Relaxed structures from a DFT study of Cd on Zn's site at the prismatic stacking fault on (11-20) in ZnO (P63mc)

They can include metastable forms and reference structures, such as a clean host or a free molecule. Learned potentials proposed many of the starting structures, and made any amorphous part.

A guest at one site (CdO120Zn119), relaxed in r2SCAN:
240
Lattice="10.4233 0 0 0 11.2085 0 -2.6058 0 24.4823" pbc="T T T"
Zn 0.001 0.932 0.69
O 3.236 0.931 0.684
Zn 5.213 0.932 0.695
O 8.447 0.932 0.693
O 0.629 4.671 0.694
Zn 2.607 4.672 0.691
O 5.842 4.672 0.697
Zn 7.819 4.671 0.695
Zn 0.001 6.538 0.693
O 3.236 6.538 0.69
Zn 5.213 6.538 0.695
O 8.447 6.538 0.693
O 0.629 10.274 0.693
Zn 2.607 10.274 0.689
O 5.842 10.274 0.695
Zn 7.819 10.274 0.694
O 0.629 1.868 2.305
Zn 2.606 1.869 2.295
O 5.842 1.868 2.307
Zn 7.819 1.868 2.307
Zn 0.001 3.735 2.309
O 3.235 3.735 2.306
Zn 5.213 3.734 2.311
O 8.447 3.735 2.311
O 0.63 7.47 2.311
Zn 2.607 7.47 2.308
O 5.842 7.47 2.312
Zn 7.819 7.471 2.311
Zn 0.002 9.337 2.308
O 3.236 9.336 2.302
Zn 5.213 9.336 2.309
O 8.448 9.338 2.308
Zn 0 0.927 3.917
O 3.237 0.926 3.901
Zn 5.214 0.926 3.919
O 8.447 0.93 3.921
O 0.629 4.667 3.927
Zn 2.607 4.67 3.921
O 5.841 4.667 3.928
Zn 7.818 4.669 3.927
Zn 0.002 6.534 3.926
O 3.236 6.535 3.922
Zn 5.214 6.533 3.927
O 8.447 6.536 3.927
O 0.63 10.269 3.926
Zn 2.608 10.269 3.919
O 5.843 10.268 3.926
Zn 7.82 10.271 3.925
O 0.627 1.863 5.533
Zn 2.603 1.869 5.505
O 5.844 1.861 5.532
Zn 7.82 1.867 5.536
Zn -0.001 3.73 5.542
O 3.236 3.733 5.536
Zn 5.215 3.726 5.543
O 8.446 3.736 5.546
O 0.63 7.463 5.547
Zn 2.608 7.467 5.541
O 5.843 7.463 5.546
Zn 7.82 7.471 5.544
Zn 0.003 9.331 5.542
O 3.238 9.331 5.53
Zn 5.215 9.33 5.541
O 8.448 9.338 5.542
Zn 0.004 0.913 7.141
O 3.238 0.925 7.101
Zn 5.211 0.915 7.139
O 8.453 0.933 7.148
Zn 2.606 4.669 7.149
Zn 2.612 10.27 7.144
O 0.631 4.657 7.16
O 5.84 4.654 7.162
Zn 7.815 4.676 7.158
Zn 0 6.522 7.158
O 3.238 6.529 7.152
Zn 5.213 6.519 7.155
O 8.449 6.539 7.16
O 0.635 10.259 7.159
O 5.844 10.259 7.16
Zn 7.819 10.278 7.156
Zn 2.61 1.869 8.711
O 5.863 1.862 8.741
O 3.246 9.31 8.743
O 0.633 1.855 8.761
Zn 7.832 1.881 8.764
Zn 0.012 3.726 8.788
O 3.241 3.735 8.77
Zn 5.219 3.72 8.79
O 8.46 3.747 8.776
O 5.854 7.449 8.773
O 0.64 7.452 8.779
Zn 2.616 7.451 8.783
Zn 7.83 7.473 8.787
Zn 0.021 9.324 8.787
Zn 5.218 9.317 8.782
O 8.469 9.337 8.765
O 3.334 0.896 10.2
Zn 5.294 0.927 10.33
Zn -0.02 0.963 10.345
O 8.434 0.983 10.369
O 0.662 4.601 10.388
Zn 2.63 4.629 10.373
O 5.872 4.599 10.388
Zn 7.844 4.63 10.38
Zn 0.025 6.564 10.381
O 3.272 6.577 10.384
Zn 5.244 6.564 10.376
O 8.478 6.594 10.386
O 0.656 10.224 10.383
Zn 2.632 10.192 10.352
O 5.896 10.185 10.375
Zn 7.859 10.218 10.369
O 0.498 1.026 12.24
O 5.833 0.992 12.245
Cd 2.683 1.127 12.231
O 8.486 4.611 12.249
O 0.669 6.594 12.248
O 5.871 6.596 12.249
O 3.296 10.104 12.195
Zn 5.25 10.209 12.239
O 8.458 10.211 12.248
Zn 7.827 0.963 12.253
Zn 0.033 4.633 12.26
O 3.26 4.582 12.252
Zn 5.234 4.633 12.258
Zn 2.64 6.57 12.253
Zn 7.843 6.571 12.256
Zn 0.007 10.256 12.255
Zn 0.014 7.489 13.835
Zn 5.22 7.482 13.844
Zn 2.619 9.33 13.825
Zn 7.825 9.329 13.849
O 0.641 9.36 13.848
Zn -0.038 1.901 13.874
Zn 5.279 1.893 13.882
O 8.409 1.864 13.867
Zn 7.832 3.748 13.851
O 0.638 3.755 13.873
Zn 2.615 3.799 13.909
O 5.861 3.773 13.868
O 3.244 7.454 13.86
O 8.46 7.463 13.855
O 5.852 9.349 13.864
O 3.318 1.976 14.061
Zn 2.599 0.931 15.543
O 5.854 0.933 15.502
Zn 7.824 0.918 15.496
O 0.623 0.952 15.476
Zn 0.001 4.699 15.49
O 3.242 4.716 15.524
Zn 5.216 4.696 15.488
O 8.451 4.672 15.481
Zn 7.821 6.538 15.477
O 0.625 6.565 15.473
Zn 2.6 6.567 15.496
O 5.847 6.56 15.476
Zn 0.007 10.288 15.47
O 3.226 10.273 15.46
Zn 5.205 10.286 15.474
O 8.454 10.264 15.472
Zn 0.005 1.882 17.102
O 3.235 1.878 17.145
Zn 5.211 1.877 17.104
O 8.452 1.872 17.099
O 0.633 3.748 17.095
Zn 2.612 3.744 17.113
O 5.842 3.744 17.095
Zn 7.819 3.738 17.095
Zn -0.001 7.49 17.094
O 3.238 7.494 17.106
Zn 5.216 7.485 17.094
O 8.446 7.477 17.092
Zn 7.816 9.344 17.091
O 0.63 9.356 17.088
Zn 2.608 9.356 17.093
O 5.838 9.353 17.091
O 0.626 0.94 18.716
Zn 2.603 0.937 18.746
O 5.844 0.94 18.72
Zn 7.819 0.938 18.715
O -1.975 4.675 18.711
Zn 0.003 4.681 18.713
O 3.238 4.683 18.727
Zn 5.214 4.678 18.714
O 0.63 6.548 18.707
Zn 2.608 6.548 18.715
O 5.842 6.546 18.71
Zn 7.819 6.542 18.709
O -1.978 10.278 18.708
Zn -0.001 10.282 18.709
O 3.236 10.281 18.715
Zn 5.214 10.283 18.711
O -1.977 1.874 20.33
Zn -0.001 1.876 20.331
O 3.238 1.878 20.349
Zn 5.215 1.875 20.334
O 0.63 3.742 20.327
Zn 2.608 3.743 20.337
O 5.842 3.742 20.329
Zn 7.819 3.741 20.327
O -1.976 7.477 20.326
Zn 0.001 7.478 20.326
O 3.236 7.479 20.333
Zn 5.214 7.477 20.327
O 0.629 9.345 20.323
Zn 2.607 9.344 20.329
O 5.841 9.344 20.326
Zn 7.818 9.343 20.325
O 0.629 0.935 21.942
O 5.842 0.935 21.947
Zn 7.818 0.935 21.944
O -1.976 4.675 21.944
Zn 0.001 4.676 21.944
Zn 5.214 4.675 21.946
O 0.63 6.542 21.941
Zn 2.608 6.542 21.946
O 5.842 6.542 21.943
Zn 7.819 6.542 21.942
O -1.977 10.277 21.942
Zn 0.001 10.277 21.941
O 3.235 10.277 21.946
Zn 5.213 10.277 21.944
Zn 2.606 0.935 21.956
O 3.236 4.677 21.952
O -1.977 1.871 23.559
Zn 0 1.872 23.556
O 3.237 1.872 23.567
Zn 5.214 1.871 23.561
O 0.63 3.738 23.558
Zn 2.607 3.738 23.564
O 5.842 3.738 23.561
Zn 7.819 3.738 23.559
O -1.976 7.474 23.56
Zn 0.001 7.474 23.558
O 3.236 7.475 23.563
Zn 5.214 7.474 23.561
O 0.63 9.34 23.555
Zn 2.607 9.341 23.561
O 5.841 9.341 23.559
Zn 7.819 9.341 23.558

A guest at one site (CdO120Zn119), relaxed in r2SCAN:
240
Lattice="10.4233 0 0 0 11.2085 0 -2.6058 0 24.4823" pbc="T T T"
Zn 0.001 0.936 0.695
O 3.235 0.936 0.693
Zn 5.213 0.935 0.699
O 8.447 0.935 0.697
O 0.629 4.673 0.694
Zn 2.606 4.674 0.693
O 5.842 4.674 0.702
Zn 7.819 4.673 0.697
Zn 0.001 6.54 0.692
O 3.235 6.539 0.69
Zn 5.213 6.54 0.697
O 8.447 6.54 0.694
O 0.629 10.278 0.692
Zn 2.606 10.278 0.69
O 5.842 10.278 0.695
Zn 7.819 10.277 0.694
O 0.629 1.871 2.31
Zn 2.607 1.872 2.308
O 5.841 1.871 2.313
Zn 7.819 1.871 2.312
Zn 0.001 3.737 2.309
O 3.235 3.738 2.306
Zn 5.212 3.737 2.314
O 8.447 3.738 2.312
O 0.629 7.476 2.307
Zn 2.606 7.478 2.303
O 5.842 7.477 2.31
Zn 7.819 7.477 2.309
Zn 0.001 9.343 2.308
O 3.235 9.343 2.305
Zn 5.213 9.342 2.31
O 8.447 9.343 2.31
Zn 0.001 0.936 3.927
O 3.235 0.938 3.924
Zn 5.213 0.935 3.928
O 8.447 0.938 3.928
O 0.629 4.674 3.924
Zn 2.606 4.678 3.917
O 5.842 4.674 3.926
Zn 7.819 4.676 3.925
Zn 0 6.541 3.922
O 3.236 6.543 3.917
Zn 5.213 6.54 3.924
O 8.447 6.543 3.925
O 0.629 10.278 3.923
Zn 2.606 10.281 3.917
O 5.842 10.278 3.924
Zn 7.819 10.28 3.924
O 0.629 1.87 5.544
Zn 2.607 1.878 5.539
O 5.842 1.869 5.543
Zn 7.82 1.876 5.544
Zn 0.001 3.736 5.539
O 3.237 3.742 5.529
Zn 5.214 3.735 5.539
O 8.448 3.742 5.54
O 0.629 7.475 5.539
Zn 2.607 7.483 5.528
O 5.841 7.475 5.54
Zn 7.818 7.481 5.541
Zn 0.001 9.342 5.539
O 3.235 9.349 5.532
Zn 5.213 9.341 5.54
O 8.447 9.347 5.542
Zn 2.606 4.682 7.136
Zn -0.003 6.528 7.146
O 3.239 6.545 7.137
Zn 5.215 6.528 7.15
Zn 2.605 10.304 7.134
Zn 7.819 10.294 7.15
Zn 0 0.934 7.158
Zn 5.213 0.932 7.157
O 8.449 0.95 7.162
O 3.238 0.955 7.157
O 0.631 4.665 7.155
O 5.843 4.664 7.153
Zn 7.817 4.682 7.151
O 8.446 6.547 7.155
O 0.63 10.277 7.152
O 5.845 10.277 7.151
O 3.247 3.746 8.749
Zn 2.61 7.504 8.739
O 3.253 9.361 8.736
O 0.644 1.861 8.779
Zn 2.62 1.877 8.794
O 5.852 1.862 8.777
Zn 7.829 1.88 8.793
Zn 0.014 3.728 8.782
Zn 5.223 3.731 8.782
O 8.462 3.746 8.765
O 0.637 7.474 8.755
O 5.857 7.469 8.759
Zn 7.83 7.486 8.78
Zn 0.007 9.34 8.774
Zn 5.227 9.333 8.772
O 8.458 9.354 8.762
Zn 2.633 4.688 10.315
Zn 7.849 4.662 10.349
O 3.259 6.659 10.344
Zn 0.036 0.961 10.376
O 3.267 0.966 10.375
Zn 5.237 0.954 10.368
O 8.49 0.987 10.378
O 0.66 4.626 10.372
O 5.885 4.641 10.352
Zn 0.042 6.594 10.366
Zn 5.226 6.591 10.365
O 8.495 6.617 10.377
O 0.664 10.206 10.377
Zn 2.635 10.207 10.351
O 5.88 10.205 10.371
Zn 7.849 10.235 10.368
O 3.341 4.679 12.13
Zn 2.635 0.886 12.243
O 5.882 0.973 12.232
Zn 7.847 0.952 12.242
Zn 5.298 4.648 12.235
O 8.43 4.622 12.235
Zn -0.021 4.655 12.225
O 0.672 6.599 12.241
Zn 2.65 6.603 12.221
O 5.879 6.625 12.232
Zn 7.845 6.595 12.243
O 3.274 10.137 12.214
Zn 0.03 10.22 12.247
Zn 5.243 10.22 12.241
O 8.485 10.2 12.239
O 0.666 0.979 12.252
Zn -0.033 1.84 13.84
Zn 5.271 1.841 13.846
Zn 7.828 3.726 13.844
Zn 0.022 7.474 13.841
Zn 5.219 7.479 13.84
Zn 2.624 9.316 13.843
Zn 7.829 9.329 13.84
O 3.314 1.657 13.861
O 8.416 1.842 13.858
O 0.44 3.744 13.856
Cd 2.614 3.705 13.868
O 5.827 3.741 13.862
O 3.243 7.443 13.861
O 8.469 7.464 13.853
O 0.647 9.345 13.856
O 5.853 9.35 13.856
O 0.628 0.936 15.47
Zn 2.605 0.869 15.506
O 5.851 0.926 15.495
Zn 7.821 0.91 15.492
Zn -0.047 4.695 15.504
Zn 5.26 4.694 15.506
O 8.402 4.667 15.485
O 0.629 6.544 15.477
Zn 7.822 6.546 15.474
Zn 2.607 6.564 15.51
O 5.852 6.568 15.472
O 3.239 10.219 15.485
Zn 0.003 10.273 15.474
Zn 5.214 10.273 15.479
O 8.453 10.256 15.47
O 3.3 4.745 15.64
Zn 0.009 1.869 17.09
O 3.226 1.86 17.093
Zn 5.207 1.867 17.097
O 8.455 1.859 17.094
O 0.626 3.742 17.093
O 5.849 3.727 17.116
Zn 7.82 3.723 17.11
Zn 0.005 7.477 17.099
O 3.24 7.485 17.127
Zn 5.214 7.477 17.097
O 8.452 7.469 17.095
O 0.626 9.345 17.095
Zn 2.603 9.338 17.119
O 5.847 9.343 17.097
Zn 7.822 9.336 17.094
Zn 2.606 3.733 17.155
O 0.63 0.937 18.711
Zn 2.608 0.936 18.724
O 5.839 0.935 18.716
Zn 7.817 0.932 18.712
O -1.972 4.668 18.718
Zn 0.004 4.671 18.72
Zn 5.213 4.67 18.723
O 0.632 6.538 18.712
Zn 2.612 6.533 18.728
O 5.843 6.536 18.712
Zn 7.82 6.535 18.71
O -1.977 10.274 18.71
Zn -0.001 10.279 18.712
O 3.238 10.281 18.724
Zn 5.216 10.276 18.712
O 3.238 4.669 18.763
O -1.978 1.867 20.328
Zn -0.001 1.867 20.329
O 3.237 1.867 20.338
Zn 5.215 1.869 20.333
O 0.627 3.734 20.335
O 5.844 3.735 20.339
Zn 7.82 3.735 20.334
O -1.975 7.472 20.326
Zn 0.002 7.474 20.328
O 3.238 7.476 20.34
Zn 5.215 7.472 20.328
O 0.63 9.341 20.326
Zn 2.608 9.341 20.335
O 5.842 9.34 20.329
Zn 7.819 9.339 20.327
Zn 2.604 3.73 20.364
O 0.629 0.933 21.944
O 5.841 0.933 21.948
Zn 7.818 0.933 21.945
O -1.976 4.673 21.948
Zn 0 4.673 21.949
O 0.63 6.539 21.943
O 5.842 6.539 21.946
Zn 7.819 6.54 21.943
O -1.976 10.275 21.942
Zn 0.001 10.275 21.943
O 3.236 10.276 21.95
Zn 5.214 10.275 21.945
Zn 2.607 0.931 21.953
O 3.238 4.675 21.966
Zn 5.215 4.673 21.951
Zn 2.608 6.54 21.952
O -1.977 1.869 23.56
Zn 0.001 1.869 23.56
O 3.235 1.869 23.565
Zn 5.213 1.87 23.563
O 0.629 3.736 23.562
Zn 2.606 3.735 23.574
O 5.842 3.736 23.566
Zn 7.819 3.736 23.563
O -1.976 7.475 23.559
Zn 0.001 7.475 23.558
O 3.236 7.476 23.566
Zn 5.214 7.475 23.561
O 0.63 9.341 23.558
Zn 2.607 9.341 23.564
O 5.842 9.341 23.561
Zn 7.819 9.341 23.559

A guest at one site (CdO120Zn119), relaxed in r2SCAN:
240
Lattice="10.4233 0 0 0 11.2085 0 -2.6058 0 24.4823" pbc="T T T"
Zn 0.001 0.933 0.697
O 3.235 0.933 0.696
Zn 5.212 0.932 0.708
O 8.448 0.933 0.7
O 0.63 4.672 0.696
Zn 2.607 4.672 0.695
O 5.842 4.673 0.702
Zn 7.819 4.672 0.697
Zn 0.001 6.538 0.695
O 3.235 6.538 0.694
Zn 5.213 6.538 0.7
O 8.447 6.538 0.697
O 0.629 10.275 0.696
Zn 2.606 10.275 0.694
O 5.841 10.275 0.7
Zn 7.819 10.275 0.697
O 0.629 1.869 2.313
Zn 2.606 1.87 2.31
O 5.842 1.87 2.319
Zn 7.819 1.87 2.314
Zn 0.001 3.736 2.311
O 3.235 3.736 2.31
Zn 5.213 3.735 2.315
O 8.447 3.736 2.313
O 0.629 7.473 2.311
Zn 2.606 7.474 2.309
O 5.842 7.473 2.314
Zn 7.819 7.473 2.312
Zn 0.001 9.339 2.311
O 3.235 9.34 2.31
Zn 5.213 9.338 2.314
O 8.447 9.34 2.313
Zn 0.001 0.931 3.927
O 3.236 0.933 3.923
Zn 5.213 0.93 3.931
O 8.447 0.934 3.929
O 0.629 4.67 3.927
Zn 2.607 4.673 3.924
O 5.842 4.67 3.93
Zn 7.819 4.672 3.928
Zn 0.001 6.537 3.925
O 3.236 6.538 3.923
Zn 5.213 6.536 3.928
O 8.447 6.539 3.928
O 0.629 10.273 3.927
Zn 2.607 10.276 3.924
O 5.842 10.273 3.929
Zn 7.819 10.276 3.928
O 0.629 1.866 5.543
Zn 2.606 1.873 5.535
O 5.843 1.865 5.545
Zn 7.82 1.872 5.543
Zn 0.001 3.732 5.542
O 3.236 3.738 5.539
Zn 5.214 3.731 5.544
O 8.447 3.738 5.545
O 0.63 7.47 5.542
Zn 2.607 7.476 5.537
O 5.842 7.469 5.544
Zn 7.819 7.476 5.543
Zn 0.002 9.336 5.543
O 3.236 9.342 5.54
Zn 5.213 9.335 5.544
O 8.448 9.342 5.545
O 3.238 0.94 7.146
Zn 2.606 4.679 7.149
O 3.238 6.542 7.149
Zn 2.607 10.287 7.149
Zn 0.001 0.923 7.153
Zn 5.213 0.922 7.153
O 8.45 0.941 7.158
O 0.631 4.662 7.159
O 5.843 4.66 7.16
Zn 7.818 4.679 7.157
Zn 0 6.525 7.152
Zn 5.213 6.524 7.153
O 8.449 6.543 7.157
O 0.631 10.268 7.159
O 5.844 10.267 7.158
Zn 7.819 10.285 7.156
O 0.641 1.86 8.769
Zn 2.616 1.878 8.767
O 5.856 1.858 8.766
Zn 7.831 1.877 8.783
Zn 0.012 3.727 8.786
O 3.248 3.743 8.763
Zn 5.225 3.725 8.787
O 8.46 3.745 8.773
O 0.64 7.464 8.765
Zn 2.614 7.482 8.767
O 5.855 7.46 8.765
Zn 7.829 7.481 8.781
Zn 0.011 9.331 8.784
O 3.248 9.345 8.758
Zn 5.223 9.326 8.78
O 8.46 9.347 8.769
O 3.278 0.97 10.338
Zn 0.028 0.958 10.363
Zn 5.247 0.955 10.36
O 8.483 0.984 10.37
O 0.667 4.616 10.375
Zn 2.638 4.647 10.354
O 5.877 4.611 10.377
Zn 7.846 4.639 10.371
Zn 0.027 6.575 10.365
O 3.273 6.61 10.36
Zn 5.243 6.575 10.368
O 8.482 6.6 10.376
O 0.667 10.211 10.379
Zn 2.638 10.224 10.363
O 5.876 10.201 10.377
Zn 7.846 10.231 10.372
O 0.657 0.999 12.239
Zn 2.629 0.986 12.191
O 5.886 0.981 12.226
Zn 7.851 0.96 12.237
Zn 0.032 4.645 12.245
O 3.273 4.639 12.218
Zn 5.24 4.646 12.247
O 8.487 4.614 12.239
O 0.661 6.607 12.236
Zn 2.631 6.581 12.224
O 5.882 6.604 12.235
Zn 7.85 6.575 12.247
O 3.259 10.217 12.24
Zn 5.231 10.24 12.247
O 8.492 10.21 12.238
Zn 0.039 10.24 12.252
O 3.307 1.949 13.696
Zn -0.035 1.893 13.812
Zn 5.267 1.894 13.811
O 8.413 1.866 13.844
O 0.637 3.748 13.849
Zn 7.831 3.748 13.839
Zn 2.614 3.772 13.812
O 3.249 7.427 13.839
Zn 0.014 7.477 13.839
Zn 5.223 7.475 13.834
Zn 2.617 9.29 13.814
O 5.86 9.339 13.834
Zn 7.829 9.322 13.823
O 5.86 3.771 13.853
O 8.462 7.457 13.853
O 0.639 9.35 13.859
O 0.441 0.947 15.468
Cd 2.618 0.924 15.473
O 5.808 0.945 15.47
Zn 7.809 0.926 15.473
Zn 0.008 4.68 15.473
O 3.228 4.653 15.472
Zn 5.205 4.685 15.474
O 8.456 4.668 15.469
O 0.635 6.547 15.468
Zn 2.612 6.528 15.473
Zn 7.816 6.531 15.472
O 5.841 6.551 15.469
O 3.301 10.082 15.469
Zn -0.048 10.258 15.473
Zn 5.26 10.252 15.473
O 8.401 10.254 15.468
Zn -0.046 1.889 17.115
Zn 5.258 1.889 17.119
O 8.4 1.872 17.1
O 0.626 3.743 17.093
Zn 2.606 3.777 17.124
O 5.848 3.766 17.091
Zn 7.82 3.754 17.091
O 3.237 7.43 17.105
Zn 0.003 7.469 17.088
Zn 5.213 7.468 17.095
O 8.45 7.462 17.089
O 0.625 9.343 17.084
Zn 2.605 9.292 17.112
O 5.848 9.333 17.11
Zn 7.82 9.328 17.104
O 3.297 1.954 17.249
O 0.625 0.942 18.71
O 5.847 0.927 18.732
Zn 7.819 0.926 18.726
O -1.973 4.672 18.715
Zn 0.003 4.676 18.717
O 3.238 4.69 18.746
Zn 5.213 4.677 18.718
O 0.624 6.545 18.713
Zn 2.601 6.543 18.737
O 5.846 6.543 18.716
Zn 7.821 6.539 18.713
O -1.969 10.271 18.712
Zn 0.008 10.278 18.707
O 3.224 10.274 18.71
Zn 5.205 10.275 18.713
Zn 2.604 0.938 18.766
O -1.973 1.869 20.335
Zn 0.003 1.871 20.336
Zn 5.212 1.869 20.34
O 0.631 3.737 20.33
Zn 2.61 3.735 20.345
O 5.842 3.736 20.331
Zn 7.819 3.736 20.329
O -1.978 7.476 20.329
Zn -0.002 7.479 20.331
O 3.237 7.484 20.343
Zn 5.215 7.476 20.331
O 0.63 9.345 20.327
Zn 2.607 9.347 20.338
O 5.838 9.344 20.332
Zn 7.816 9.342 20.329
O 3.236 1.871 20.376
O -1.976 4.672 21.945
Zn 0.002 4.673 21.946
Zn 5.214 4.672 21.947
O 0.629 6.54 21.944
O 5.842 6.539 21.947
Zn 7.819 6.539 21.945
O -1.978 10.275 21.946
Zn -0.001 10.275 21.946
Zn 5.214 10.277 21.949
O 0.626 0.933 21.951
Zn 2.603 0.931 21.978
O 5.844 0.934 21.955
Zn 7.82 0.935 21.95
O 3.237 4.676 21.958
Zn 2.607 6.541 21.953
O 3.236 10.276 21.955
O -1.977 1.871 23.566
Zn 0 1.871 23.566
O 3.237 1.873 23.582
Zn 5.214 1.871 23.568
O 0.629 3.737 23.562
Zn 2.607 3.738 23.57
O 5.842 3.737 23.564
Zn 7.819 3.738 23.562
O -1.977 7.473 23.561
Zn 0.001 7.473 23.561
O 3.236 7.474 23.568
Zn 5.213 7.473 23.563
O 0.629 9.34 23.561
Zn 2.606 9.339 23.568
O 5.841 9.34 23.565
Zn 7.818 9.34 23.562

A guest at one site (CdO120Zn119), relaxed in r2SCAN:
240
Lattice="10.4233 0 0 0 11.2085 0 -2.6058 0 24.4823" pbc="T T T"
O 0.63 4.671 0.639
Zn 0.001 0.938 0.677
O 3.232 0.935 0.685
Zn 5.21 0.934 0.687
O 8.447 0.936 0.688
Zn 2.606 4.668 0.678
O 5.844 4.67 0.682
Zn 7.821 4.67 0.679
Zn 0.005 6.535 0.671
O 3.236 6.535 0.686
Zn 5.213 6.536 0.687
O 8.449 6.537 0.685
O 0.631 10.284 0.673
Zn 2.609 10.275 0.685
O 5.839 10.276 0.687
Zn 7.816 10.278 0.684
Zn -0.002 3.738 2.249
O 0.618 1.865 2.306
Zn 2.599 1.865 2.304
O 5.848 1.862 2.304
Zn 7.825 1.867 2.309
O 3.241 3.725 2.285
Zn 5.214 3.726 2.29
O 8.442 3.74 2.305
O 0.631 7.49 2.27
Zn 2.606 7.476 2.299
O 5.844 7.472 2.301
Zn 7.82 7.474 2.299
Zn -0.005 9.343 2.278
O 3.239 9.341 2.3
Zn 5.215 9.339 2.303
O 8.441 9.343 2.301
O 0.691 4.755 3.765
Zn -0.001 0.884 3.902
O 3.241 0.921 3.906
Zn 5.213 0.92 3.911
O 8.442 0.931 3.93
Zn 2.653 4.686 3.897
O 5.794 4.672 3.916
Zn 7.771 4.684 3.901
O 8.443 6.539 3.922
Zn 0 6.578 3.893
O 3.242 6.564 3.925
Zn 5.215 6.555 3.925
O 0.63 10.23 3.91
Zn 2.606 10.265 3.921
O 5.843 10.263 3.926
Zn 7.82 10.265 3.926
O 0.692 1.676 5.548
Zn 2.653 1.835 5.547
O 5.794 1.849 5.548
Zn 7.771 1.84 5.547
Cd 0.014 3.73 5.543
O 3.2 3.738 5.548
Zn 5.203 3.731 5.547
O 8.259 3.739 5.548
O 0.62 7.454 5.548
Zn 2.6 7.476 5.547
O 5.85 7.471 5.548
Zn 7.827 7.471 5.547
Zn 0.007 9.33 5.546
O 3.233 9.345 5.548
Zn 5.211 9.336 5.547
O 8.451 9.341 5.548
Zn -0.002 0.87 7.185
O 3.243 0.926 7.187
Zn 5.213 0.909 7.178
O 8.444 0.935 7.163
Zn 2.652 4.695 7.192
O 5.795 4.666 7.178
Zn 7.77 4.694 7.188
Zn 5.214 6.546 7.165
O 8.445 6.545 7.172
Zn 0 6.567 7.196
O 3.244 6.57 7.169
O 0.632 10.22 7.184
Zn 2.606 10.272 7.17
O 5.846 10.255 7.169
Zn 7.82 10.272 7.164
O 0.692 4.746 7.325
O 0.632 1.853 8.779
Zn 2.61 1.872 8.798
O 5.86 1.853 8.784
Zn 7.835 1.875 8.792
Zn 0.007 3.724 8.848
O 3.255 3.732 8.803
Zn 5.224 3.717 8.812
O 8.454 3.747 8.781
O 0.645 7.477 8.819
Zn 2.618 7.482 8.806
O 5.858 7.462 8.789
Zn 7.832 7.481 8.806
Zn 0.006 9.33 8.826
O 3.252 9.348 8.79
Zn 5.226 9.329 8.801
O 8.455 9.35 8.788
Zn 0.031 0.973 10.393
O 3.27 0.996 10.395
Zn 5.239 0.969 10.385
O 8.484 0.999 10.391
O 0.668 4.594 10.438
Zn 2.636 4.626 10.397
O 5.883 4.607 10.398
Zn 7.851 4.632 10.392
Zn 0.037 6.557 10.4
O 3.272 6.588 10.394
Zn 5.241 6.566 10.384
O 8.489 6.592 10.394
O 0.669 10.226 10.402
Zn 2.639 10.243 10.386
O 5.876 10.217 10.393
Zn 7.845 10.247 10.386
O 0.666 1.001 12.26
Zn 2.636 0.97 12.264
O 5.878 0.997 12.254
Zn 7.848 0.972 12.261
Zn 0.028 4.64 12.294
O 3.277 4.611 12.265
Zn 5.246 4.638 12.267
O 8.481 4.612 12.262
O 0.669 6.599 12.269
Zn 2.639 6.569 12.265
O 5.879 6.6 12.254
Zn 7.848 6.573 12.262
Zn 0.031 10.248 12.269
O 3.272 10.217 12.257
Zn 5.242 10.244 12.262
O 8.484 10.22 12.254
Zn 5.224 1.878 13.847
Zn 5.225 7.484 13.846
Zn 2.619 9.332 13.848
Zn 7.83 9.334 13.845
Zn 0.012 1.879 13.855
O 3.249 1.859 13.865
O 8.46 1.86 13.862
O 0.646 3.743 13.883
Zn 2.621 3.726 13.854
O 5.854 3.744 13.866
Zn 7.828 3.726 13.852
Zn 0.012 7.488 13.854
O 3.25 7.466 13.863
O 8.46 7.467 13.861
O 0.643 9.354 13.866
O 5.854 9.351 13.861
O 0.633 0.941 15.477
Zn 2.608 0.923 15.478
O 5.844 0.941 15.473
Zn 7.818 0.923 15.476
Zn 0.001 4.686 15.489
O 3.239 4.666 15.477
Zn 5.213 4.684 15.478
O 8.45 4.666 15.473
O 0.633 6.549 15.477
Zn 2.608 6.529 15.477
O 5.844 6.548 15.472
Zn 7.819 6.53 15.475
Zn 0.001 10.287 15.481
O 3.238 10.267 15.474
Zn 5.213 10.286 15.476
O 8.449 10.268 15.471
Zn 0.002 1.873 17.091
O 3.236 1.866 17.089
Zn 5.214 1.872 17.088
O 8.448 1.866 17.085
O 0.632 3.738 17.094
Zn 2.609 3.732 17.09
O 5.842 3.739 17.087
Zn 7.819 3.732 17.085
Zn 0.002 7.479 17.092
O 3.237 7.471 17.089
Zn 5.214 7.477 17.088
O 8.448 7.472 17.085
O 0.631 9.344 17.09
Zn 2.608 9.337 17.089
O 5.842 9.344 17.087
Zn 7.819 9.337 17.086
O 0.63 0.935 18.705
Zn 2.608 0.932 18.705
O 5.841 0.935 18.703
Zn 7.819 0.932 18.701
O -1.975 4.672 18.697
Zn 0.002 4.674 18.707
O 3.236 4.671 18.705
Zn 5.213 4.673 18.703
O 0.631 6.54 18.706
Zn 2.608 6.537 18.705
O 5.841 6.54 18.703
Zn 7.819 6.537 18.7
O -1.976 10.275 18.701
Zn 0.002 10.277 18.706
O 3.236 10.274 18.705
Zn 5.213 10.277 18.704
O -1.976 1.868 20.316
Zn 0.001 1.869 20.32
O 3.236 1.868 20.321
Zn 5.213 1.868 20.32
O 0.631 3.735 20.319
Zn 2.608 3.735 20.319
O 5.84 3.735 20.317
Zn 7.818 3.734 20.308
O -1.975 7.475 20.314
Zn 0.002 7.474 20.321
O 3.236 7.473 20.321
Zn 5.213 7.474 20.319
O 0.63 9.341 20.32
Zn 2.608 9.34 20.321
O 5.841 9.341 20.319
Zn 7.819 9.34 20.315
O 0.63 0.932 21.935
Zn 2.607 0.932 21.936
O 5.841 0.933 21.936
Zn 7.818 0.931 21.929
O -1.975 4.674 21.916
Zn 0.002 4.672 21.932
O 3.235 4.672 21.934
Zn 5.211 4.672 21.931
O 0.631 6.539 21.936
Zn 2.608 6.539 21.937
O 5.841 6.538 21.935
Zn 7.819 6.539 21.928
O -1.976 10.275 21.93
Zn 0.002 10.274 21.936
O 3.235 10.274 21.937
Zn 5.213 10.274 21.935
O -1.976 1.868 23.543
Zn 0.002 1.869 23.55
O 0.632 3.734 23.544
Zn 2.608 3.735 23.548
O 5.838 3.733 23.546
Zn 7.815 3.731 23.52
O -1.975 7.477 23.54
Zn 7.819 9.341 23.545
O 3.234 1.867 23.553
Zn 5.21 1.866 23.552
Zn 0.002 7.472 23.553
O 3.236 7.472 23.554
Zn 5.213 7.473 23.551
O 0.63 9.339 23.552
Zn 2.607 9.339 23.553
O 5.841 9.341 23.553
